Relaxed structures: R-3m PdCoO2(0001) on R-3m Ba3Nb2O8(0001)

13 cells of PdCoO2(0001) on 3 of Ba3Nb2O8(0001), with [7-5-20] along [10-10]; the film is strained by +2.4% and +2.4% in the plane and −0.7% along its normal. The learned potential PET-MAD placed the film on the substrate, for up to three pairs of terminations. DFT then relaxed up to 6 Å on each side of the interface, with the rest of the substrate held and the rest of the film rigid, and the same atoms of each slab alone.

The interface (27 Ba, 26 Co, 18 Nb, 124 O and 26 Pd atoms), relaxed in r2SCAN+rVV10:
221
Lattice="0 10.4028 0 -9.0091 -5.2014 0 0 0 44.8" pbc="T T F"
Ba -6.009 -0.001 6.692
Ba -0.003 -0.001 6.692
Ba -3.006 5.2 6.692
O -7.261 -2.261 7.293
O -3.414 0.047 7.269
O -7.341 2.223 7.283
O -1.335 2.223 7.283
O -4.258 2.94 7.293
O -6.417 5.249 7.269
O -0.411 5.249 7.269
O -4.338 7.424 7.283
O -1.255 8.142 7.293
Nb -3.003 1.732 7.903
Nb -6.006 6.933 7.903
Nb 0 6.933 7.903
O -5.997 -0.011 9.126
O -9.001 5.19 9.126
O -2.994 5.19 9.126
Ba -3.01 -1.724 9.342
Ba -6.013 3.478 9.342
Ba -0.007 3.478 9.342
O -9.002 1.703 9.75
O -2.996 1.703 9.75
O -5.999 6.904 9.75
Nb -6.006 0 10.972
Nb 0 0 10.972
Nb -3.003 5.202 10.972
O -7.514 -0.871 11.587
O -4.498 -0.871 11.587
O -1.508 -0.871 11.587
O -6.006 1.741 11.587
O 0 1.741 11.587
O -7.501 4.331 11.587
O -4.511 4.331 11.587
O -1.495 4.331 11.587
O -3.003 6.943 11.587
Ba -6.006 -3.468 12.284
Ba -3.003 1.734 12.284
Ba 0 6.935 12.284
Ba -3.003 -1.734 13.678
Ba -6.006 3.468 13.678
Ba 0 3.468 13.678
O -7.501 -4.331 14.375
O -6.006 -1.741 14.375
O -7.514 0.871 14.375
O -4.498 0.871 14.375
O -1.508 0.871 14.375
O -3.003 3.46 14.375
O -4.511 6.072 14.375
O -1.495 6.072 14.375
O 0 8.662 14.375
Nb -6.006 0 14.999
Nb 0 0 14.999
Nb -3.003 5.201 14.999
O -3.003 -1.734 16.239
O -6.006 3.468 16.239
O 0 3.468 16.239
Ba -6.006 -3.468 16.539
Ba -3.003 1.734 16.539
Ba 0 6.935 16.539
O -6.006 0 16.839
O 0 0 16.839
O -3.003 5.201 16.839
Nb -3.003 -1.734 18.078
Nb -6.006 3.468 18.078
Nb 0 3.468 18.078
O -7.501 -2.604 18.703
O -4.511 -2.604 18.703
O -3.003 0.007 18.703
O -7.514 2.597 18.703
O -4.498 2.597 18.703
O -1.508 2.597 18.703
O -6.006 5.209 18.703
O 0 5.209 18.703
O -1.495 7.798 18.703
Ba -6.006 0 19.4
Ba 0 0 19.4
Ba -3.003 5.201 19.4
Ba -6.006 -3.468 20.794
Ba -3.003 1.734 20.794
Ba 0 6.935 20.794
O -7.501 -0.863 21.491
O -4.511 -0.863 21.491
O -1.495 -0.863 21.491
O -6.006 1.726 21.491
O 0 1.726 21.491
O -7.514 4.338 21.491
O -4.498 4.338 21.491
O -1.508 4.338 21.491
O -3.003 6.928 21.491
Nb -9.004 -1.73 22.089
Nb -3.008 -1.717 22.093
Nb -5.999 3.45 22.089
O -3.766 1.339 23.229
O -8.998 1.61 23.68
Ba -6.138 -0.159 23.787
Ba -8.527 5.208 23.82
Ba -3.055 5.629 23.844
O -8.752 -1.715 23.895
O -6.276 3.568 23.9
O -5.964 6.935 23.874
O -3.105 8.435 23.909
Nb -3.188 1.617 24.945
O -1.482 0.96 25.163
O -3.184 3.445 25.264
Nb -8.904 1.738 25.533
Nb -5.959 -3.348 25.745
O -4.408 0.658 25.985
O -8.808 3.513 26.088
O -7.382 0.912 26.171
Ba -0.483 3.372 26.214
O -1.458 6.198 26.232
O -6.727 -1.752 26.267
Ba -2.588 -1.462 26.279
Ba -5.823 3.286 26.261
O -7.029 5.655 26.332
O -4.206 6.83 26.332
Pd -4.819 0.148 28.346
Pd -6.842 -1.917 28.399
Pd -7.596 0.807 28.369
Pd -0.109 1.209 28.43
Pd -2.775 2.076 28.413
Pd -8.542 3.541 28.367
Pd -3.461 4.703 28.449
Pd -6.564 5.6 28.435
Pd -1.448 6.611 28.396
Pd -4.263 7.28 28.422
Pd -2.144 -0.636 28.565
Pd -5.569 2.822 28.608
Pd -0.653 3.989 28.575
O -7.003 -2.027 30.416
O -4.909 -0.016 30.422
O -7.697 0.765 30.41
O -8.412 3.566 30.419
O -6.332 5.558 30.438
O -1.468 6.758 30.424
O -4.238 7.551 30.421
O -0.099 1.178 30.517
O -2.849 1.972 30.543
O -3.547 4.739 30.51
O -2.156 -0.817 30.564
O -5.608 2.763 30.588
O -0.789 3.953 30.58
Co -5.856 -3.234 31.374
Co -8.623 -2.438 31.435
Co -3.783 -1.236 31.401
Co -6.543 -0.434 31.369
Co -7.252 2.36 31.407
Co -5.165 4.368 31.44
Co -7.942 5.165 31.4
Co -0.308 5.57 31.41
Co -3.087 6.365 31.395
Co -1.004 8.363 31.405
Co -1.696 0.769 31.468
Co -4.465 1.556 31.451
Co -2.395 3.564 31.47
O -7.456 -3.642 32.336
O -5.404 -1.64 32.319
O -8.143 -0.823 32.34
O -6.107 1.146 32.344
O -8.86 1.964 32.326
O -6.799 3.964 32.347
O -4.705 5.985 32.336
O -2.628 7.959 32.338
O -3.329 0.344 32.364
O -1.22 2.368 32.379
O -4.018 3.168 32.378
O -1.925 5.194 32.357
O -0.526 9.949 32.356
Pd -7.473 -3.637 34.342
Pd -5.394 -1.636 34.342
Pd -8.166 -0.836 34.342
Pd -3.315 0.364 34.342
Pd -6.087 1.164 34.342
Pd -8.859 1.965 34.342
Pd -1.236 2.365 34.342
Pd -4.008 3.165 34.342
Pd -6.78 3.965 34.342
Pd -1.929 5.165 34.342
Pd -4.701 5.966 34.342
Pd -2.622 7.966 34.342
Pd -0.543 9.967 34.342
O -7.473 -3.635 36.308
O -5.394 -1.634 36.308
O -8.166 -0.834 36.308
O -3.315 0.366 36.308
O -6.087 1.166 36.308
O -8.859 1.967 36.308
O -1.236 2.367 36.308
O -4.008 3.167 36.308
O -6.78 3.967 36.308
O -1.929 5.167 36.308
O -4.701 5.968 36.308
O -2.622 7.968 36.308
O -0.543 9.969 36.308
Co -7.012 -2.034 37.263
Co -2.161 -0.833 37.263
Co -4.933 -0.033 37.263
Co -7.705 0.767 37.263
Co -0.082 1.167 37.263
Co -2.854 1.968 37.263
Co -5.626 2.768 37.263
Co -8.398 3.568 37.263
Co -0.775 3.968 37.263
Co -3.547 4.768 37.263
Co -6.319 5.569 37.263
Co -1.468 6.769 37.263
Co -4.24 7.569 37.263
O -5.856 -3.234 38.101
O -8.628 -2.434 38.101
O -3.777 -1.233 38.101
O -6.549 -0.433 38.101
O -1.698 0.767 38.101
O -4.47 1.567 38.101
O -7.242 2.368 38.101
O -2.391 3.568 38.101
O -5.163 4.368 38.101
O -7.935 5.168 38.101
O -0.312 5.569 38.101
O -3.084 6.369 38.101
O -1.005 8.369 38.101

The strained slab of R-3m PdCoO2(0001) alone (26 Co, 52 O and 26 Pd atoms), relaxed in r2SCAN+rVV10:
104
Lattice="0 10.4028 0 -9.0091 -5.2014 0 0 0 23.04" pbc="T T F"
Pd -7.027 -2.04 6.704
Pd -2.175 -0.84 6.703
Pd -4.947 -0.039 6.704
Pd -7.72 0.761 6.704
Pd -0.096 1.161 6.703
Pd -2.869 1.961 6.703
Pd -5.641 2.761 6.703
Pd -8.412 3.562 6.703
Pd -0.789 3.962 6.704
Pd -3.562 4.762 6.703
Pd -6.333 5.562 6.703
Pd -1.482 6.763 6.703
Pd -4.254 7.563 6.704
O -7.023 -2.046 8.728
O -2.172 -0.846 8.727
O -4.944 -0.045 8.729
O -7.717 0.755 8.728
O -0.093 1.155 8.728
O -2.865 1.955 8.728
O -5.638 2.756 8.728
O -8.409 3.556 8.727
O -0.786 3.956 8.728
O -3.558 4.756 8.728
O -6.33 5.556 8.728
O -1.479 6.757 8.727
O -4.251 7.557 8.728
Co -5.868 -3.247 9.658
Co -8.641 -2.446 9.658
Co -3.789 -1.246 9.658
Co -6.562 -0.446 9.658
Co -1.71 0.755 9.658
Co -4.483 1.555 9.658
Co -7.255 2.355 9.658
Co -2.404 3.555 9.658
Co -5.175 4.356 9.658
Co -7.947 5.156 9.658
Co -0.325 5.556 9.658
Co -3.096 6.356 9.658
Co -1.017 8.357 9.658
O -7.485 -3.647 10.592
O -5.406 -1.646 10.592
O -8.179 -0.846 10.592
O -3.327 0.355 10.592
O -6.099 1.155 10.592
O -8.871 1.955 10.593
O -1.248 2.355 10.592
O -4.02 3.155 10.593
O -6.792 3.955 10.593
O -1.942 5.155 10.593
O -4.712 5.956 10.592
O -2.634 7.956 10.593
O -0.555 9.957 10.592
Pd -7.485 -3.646 12.588
Pd -5.406 -1.645 12.588
Pd -8.178 -0.845 12.588
Pd -3.327 0.356 12.588
Pd -6.099 1.156 12.588
Pd -8.871 1.956 12.588
Pd -1.248 2.356 12.588
Pd -4.02 3.156 12.588
Pd -6.792 3.957 12.588
Pd -1.941 5.157 12.588
Pd -4.713 5.957 12.588
Pd -2.634 7.958 12.588
Pd -0.555 9.958 12.588
O -7.485 -3.643 14.553
O -5.406 -1.643 14.553
O -8.178 -0.843 14.553
O -3.327 0.358 14.553
O -6.099 1.158 14.553
O -8.871 1.958 14.553
O -1.248 2.358 14.553
O -4.02 3.158 14.553
O -6.792 3.959 14.553
O -1.941 5.159 14.553
O -4.713 5.959 14.553
O -2.634 7.96 14.553
O -0.555 9.96 14.553
Co -7.024 -2.042 15.509
Co -2.173 -0.842 15.509
Co -4.945 -0.042 15.509
Co -7.717 0.759 15.509
Co -0.094 1.159 15.509
Co -2.866 1.959 15.509
Co -5.638 2.759 15.509
Co -8.41 3.559 15.509
Co -0.787 3.96 15.509
Co -3.559 4.76 15.509
Co -6.331 5.56 15.509
Co -1.48 6.76 15.509
Co -4.252 7.56 15.509
O -5.868 -3.242 16.346
O -8.64 -2.442 16.346
O -3.789 -1.242 16.346
O -6.561 -0.442 16.346
O -1.71 0.759 16.346
O -4.482 1.559 16.346
O -7.254 2.359 16.346
O -2.403 3.56 16.346
O -5.175 4.36 16.346
O -7.947 5.16 16.346
O -0.324 5.56 16.346
O -3.096 6.36 16.346
O -1.017 8.361 16.346

The interface (27 Ba, 26 Co, 18 Nb, 124 O and 26 Pd atoms), relaxed in r2SCAN+rVV10:
221
Lattice="0 10.4028 0 -9.0091 -5.2014 0 0 0 46.08" pbc="T T F"
Ba -6.009 -0.001 7.029
Ba -0.003 -0.001 7.029
Ba -3.006 5.2 7.029
O -7.261 -2.261 7.631
O -3.414 0.047 7.607
O -7.341 2.223 7.621
O -1.335 2.223 7.621
O -4.258 2.94 7.631
O -6.417 5.249 7.607
O -0.411 5.249 7.607
O -4.338 7.424 7.621
O -1.255 8.142 7.631
Nb -3.003 1.732 8.241
Nb -6.006 6.933 8.241
Nb 0 6.933 8.241
O -5.997 -0.011 9.463
O -9.001 5.19 9.463
O -2.994 5.19 9.463
Ba -3.01 -1.724 9.679
Ba -6.013 3.478 9.679
Ba -0.007 3.478 9.679
O -9.002 1.703 10.087
O -2.996 1.703 10.087
O -5.999 6.904 10.087
Nb -6.006 0 11.31
Nb 0 0 11.31
Nb -3.003 5.202 11.31
O -7.514 -0.871 11.924
O -4.498 -0.871 11.924
O -1.508 -0.871 11.924
O -6.006 1.741 11.924
O 0 1.741 11.924
O -7.501 4.331 11.924
O -4.511 4.331 11.924
O -1.495 4.331 11.924
O -3.003 6.943 11.924
Ba -6.006 -3.468 12.621
Ba -3.003 1.734 12.621
Ba 0 6.935 12.621
Ba -3.003 -1.734 14.015
Ba -6.006 3.468 14.015
Ba 0 3.468 14.015
O -7.501 -4.331 14.712
O -6.006 -1.741 14.712
O -7.514 0.871 14.712
O -4.498 0.871 14.712
O -1.508 0.871 14.712
O -3.003 3.46 14.712
O -4.511 6.072 14.712
O -1.495 6.072 14.712
O 0 8.662 14.712
Nb -6.006 0 15.337
Nb 0 0 15.337
Nb -3.003 5.201 15.337
O -3.003 -1.734 16.576
O -6.006 3.468 16.576
O 0 3.468 16.576
Ba -6.006 -3.468 16.876
Ba -3.003 1.734 16.876
Ba 0 6.935 16.876
O -6.006 0 17.176
O 0 0 17.176
O -3.003 5.201 17.176
Nb -3.003 -1.734 18.416
Nb -6.006 3.468 18.416
Nb 0 3.468 18.416
O -7.501 -2.604 19.041
O -4.511 -2.604 19.041
O -3.003 0.007 19.041
O -7.514 2.597 19.041
O -4.498 2.597 19.041
O -1.508 2.597 19.041
O -6.006 5.209 19.041
O 0 5.209 19.041
O -1.495 7.798 19.041
Ba -6.006 0 19.737
Ba 0 0 19.737
Ba -3.003 5.201 19.737
Ba -6.006 -3.468 21.132
Ba -3.003 1.734 21.132
Ba 0 6.935 21.132
O -7.501 -0.863 21.828
O -4.511 -0.863 21.828
O -1.495 -0.863 21.828
O -6.006 1.726 21.828
O 0 1.726 21.828
O -7.514 4.338 21.828
O -4.498 4.338 21.828
O -1.508 4.338 21.828
O -3.003 6.928 21.828
Nb -3.004 -1.725 22.455
Nb -5.997 3.468 22.455
Nb -0.004 3.466 22.456
O -2.603 1.6 23.617
O -5.654 6.71 23.648
O -8.922 1.584 23.743
Ba -0.155 -0.033 24.041
Ba -6.25 0.043 24.099
Ba -3.113 5.299 24.081
O -8.852 -1.714 24.294
O -5.852 3.383 24.29
O -2.86 8.732 24.297
Nb -2.941 1.738 25.432
Nb -6.015 6.859 25.459
Nb -0.072 6.958 25.589
O -7.742 -4.02 25.887
O -4.594 1.069 25.948
O -5.753 -1.8 25.991
O -8.46 3.428 26.037
O -2.699 3.471 26
O -1.846 6.708 26.084
O -1.673 0.694 26.232
O -7.938 0.496 26.283
O -4.815 5.728 26.265
Ba -3.288 -1.458 26.878
Ba -5.857 3.334 26.873
Ba -0.026 3.257 26.891
O -7.581 -3.617 29.316
O -5.485 -1.632 29.324
O -8.275 -0.831 29.327
O -3.413 0.353 29.312
O -6.187 1.192 29.327
O -8.964 1.974 29.333
O -1.333 2.383 29.315
O -4.133 3.172 29.312
O -6.882 3.971 29.332
O -2.022 5.166 29.339
O -4.807 5.976 29.347
O -2.721 7.97 29.336
O -0.655 9.97 29.347
Co -7.11 -2.026 30.212
Co -2.259 -0.824 30.231
Co -5.035 -0.028 30.203
Co -7.805 0.781 30.201
Co -0.184 1.173 30.206
Co -2.959 1.971 30.194
Co -5.728 2.772 30.242
Co -8.511 3.572 30.208
Co -0.882 3.975 30.232
Co -3.651 4.775 30.198
Co -6.424 5.582 30.209
Co -1.562 6.764 30.209
Co -4.346 7.57 30.222
O -6.651 -0.421 31.15
O -5.964 -3.225 31.155
O -8.727 -2.431 31.158
O -3.885 -1.228 31.16
O -1.804 0.783 31.152
O -4.564 1.568 31.152
O -7.352 2.372 31.16
O -2.507 3.566 31.151
O -5.267 4.382 31.16
O -8.039 5.175 31.153
O -0.409 5.575 31.158
O -3.181 6.367 31.157
O -1.107 8.369 31.161
Pd -5.959 -3.228 33.13
Pd -8.728 -2.43 33.13
Pd -3.882 -1.228 33.132
Pd -6.65 -0.425 33.126
Pd -1.802 0.776 33.128
Pd -4.568 1.57 33.128
Pd -7.348 2.369 33.132
Pd -2.499 3.57 33.127
Pd -5.265 4.379 33.131
Pd -8.039 5.175 33.129
Pd -0.414 5.575 33.131
Pd -3.184 6.368 33.13
Pd -1.103 8.373 33.132
O -5.958 -3.229 35.126
O -8.73 -2.429 35.126
O -3.879 -1.229 35.126
O -6.651 -0.429 35.126
O -1.8 0.772 35.126
O -4.572 1.572 35.126
O -7.344 2.372 35.126
O -2.493 3.572 35.126
O -5.265 4.373 35.126
O -8.037 5.173 35.126
O -0.414 5.573 35.126
O -3.186 6.373 35.126
O -1.107 8.374 35.126
Co -7.576 -3.63 36.056
Co -5.497 -1.629 36.056
Co -8.269 -0.829 36.056
Co -3.418 0.371 36.056
Co -6.19 1.171 36.056
Co -8.962 1.972 36.056
Co -1.339 2.372 36.056
Co -4.111 3.172 36.056
Co -6.883 3.972 36.056
Co -2.032 5.173 36.056
Co -4.804 5.973 36.056
Co -2.725 7.973 36.056
Co -0.646 9.974 36.056
O -7.113 -2.029 36.97
O -2.262 -0.829 36.97
O -5.034 -0.028 36.97
O -7.806 0.772 36.97
O -0.183 1.172 36.97
O -2.955 1.972 36.97
O -5.727 2.772 36.97
O -8.499 3.572 36.97
O -0.876 3.973 36.97
O -3.648 4.773 36.97
O -6.42 5.573 36.97
O -1.569 6.773 36.97
O -4.341 7.574 36.97
Pd -7.102 -2.019 39.016
Pd -2.251 -0.819 39.016
Pd -5.023 -0.018 39.016
Pd -7.795 0.782 39.016
Pd -0.172 1.182 39.016
Pd -2.944 1.982 39.016
Pd -5.716 2.782 39.016
Pd -8.488 3.583 39.016
Pd -0.865 3.983 39.016
Pd -3.637 4.783 39.016
Pd -6.409 5.583 39.016
Pd -1.558 6.784 39.016
Pd -4.33 7.584 39.016

The strained slab of R-3m PdCoO2(0001) alone (26 Co, 52 O and 26 Pd atoms), relaxed in r2SCAN+rVV10:
104
Lattice="0 10.4028 0 -9.0091 -5.2014 0 0 0 23.04" pbc="T T F"
O -7.582 -3.635 6.682
O -5.503 -1.634 6.682
O -8.275 -0.834 6.682
O -3.424 0.366 6.682
O -6.196 1.167 6.682
O -8.968 1.967 6.682
O -1.345 2.367 6.682
O -4.117 3.167 6.683
O -6.889 3.968 6.682
O -2.038 5.167 6.682
O -4.81 5.968 6.682
O -2.731 7.969 6.683
O -0.651 9.969 6.683
Co -7.12 -2.034 7.538
Co -2.269 -0.833 7.538
Co -5.041 -0.033 7.538
Co -7.813 0.767 7.537
Co -0.19 1.167 7.538
Co -2.962 1.968 7.538
Co -5.734 2.768 7.537
Co -8.506 3.567 7.538
Co -0.883 3.968 7.538
Co -3.655 4.769 7.538
Co -6.427 5.569 7.538
Co -1.576 6.768 7.538
Co -4.348 7.569 7.537
O -5.965 -3.234 8.491
O -8.737 -2.434 8.491
O -3.886 -1.234 8.491
O -6.658 -0.433 8.491
O -1.807 0.767 8.491
O -4.579 1.567 8.491
O -7.351 2.367 8.491
O -2.5 3.568 8.491
O -5.272 4.368 8.491
O -8.044 5.168 8.491
O -0.421 5.568 8.491
O -3.193 6.369 8.491
O -1.114 8.369 8.491
Pd -5.965 -3.235 10.465
Pd -8.737 -2.435 10.465
Pd -3.886 -1.234 10.465
Pd -6.658 -0.434 10.465
Pd -1.806 0.766 10.465
Pd -4.579 1.566 10.465
Pd -7.351 2.367 10.465
Pd -2.499 3.567 10.465
Pd -5.272 4.367 10.465
Pd -8.044 5.167 10.465
Pd -0.42 5.567 10.465
Pd -3.192 6.368 10.465
Pd -1.113 8.368 10.465
O -5.965 -3.236 12.461
O -8.737 -2.436 12.461
O -3.886 -1.236 12.461
O -6.658 -0.435 12.461
O -1.807 0.765 12.461
O -4.579 1.565 12.461
O -7.351 2.365 12.461
O -2.5 3.566 12.461
O -5.272 4.366 12.461
O -8.044 5.166 12.461
O -0.421 5.566 12.461
O -3.193 6.366 12.461
O -1.114 8.367 12.461
Co -7.583 -3.637 13.39
Co -5.504 -1.636 13.39
Co -8.276 -0.836 13.39
Co -3.425 0.364 13.39
Co -6.197 1.165 13.39
Co -8.969 1.965 13.39
Co -1.346 2.365 13.39
Co -4.118 3.165 13.39
Co -6.89 3.965 13.39
Co -2.039 5.166 13.39
Co -4.811 5.966 13.39
Co -2.732 7.967 13.39
Co -0.653 9.967 13.39
O -7.12 -2.036 14.304
O -2.269 -0.835 14.304
O -5.041 -0.035 14.304
O -7.813 0.765 14.304
O -0.19 1.165 14.304
O -2.962 1.965 14.304
O -5.734 2.766 14.304
O -8.506 3.566 14.304
O -0.883 3.966 14.304
O -3.655 4.766 14.304
O -6.427 5.566 14.304
O -1.576 6.767 14.304
O -4.348 7.567 14.304
Pd -7.109 -2.026 16.35
Pd -2.258 -0.825 16.35
Pd -5.03 -0.025 16.35
Pd -7.802 0.775 16.35
Pd -0.179 1.175 16.35
Pd -2.951 1.976 16.35
Pd -5.723 2.776 16.35
Pd -8.495 3.576 16.35
Pd -0.872 3.976 16.35
Pd -3.644 4.776 16.35
Pd -6.416 5.576 16.35
Pd -1.565 6.777 16.35
Pd -4.337 7.577 16.35
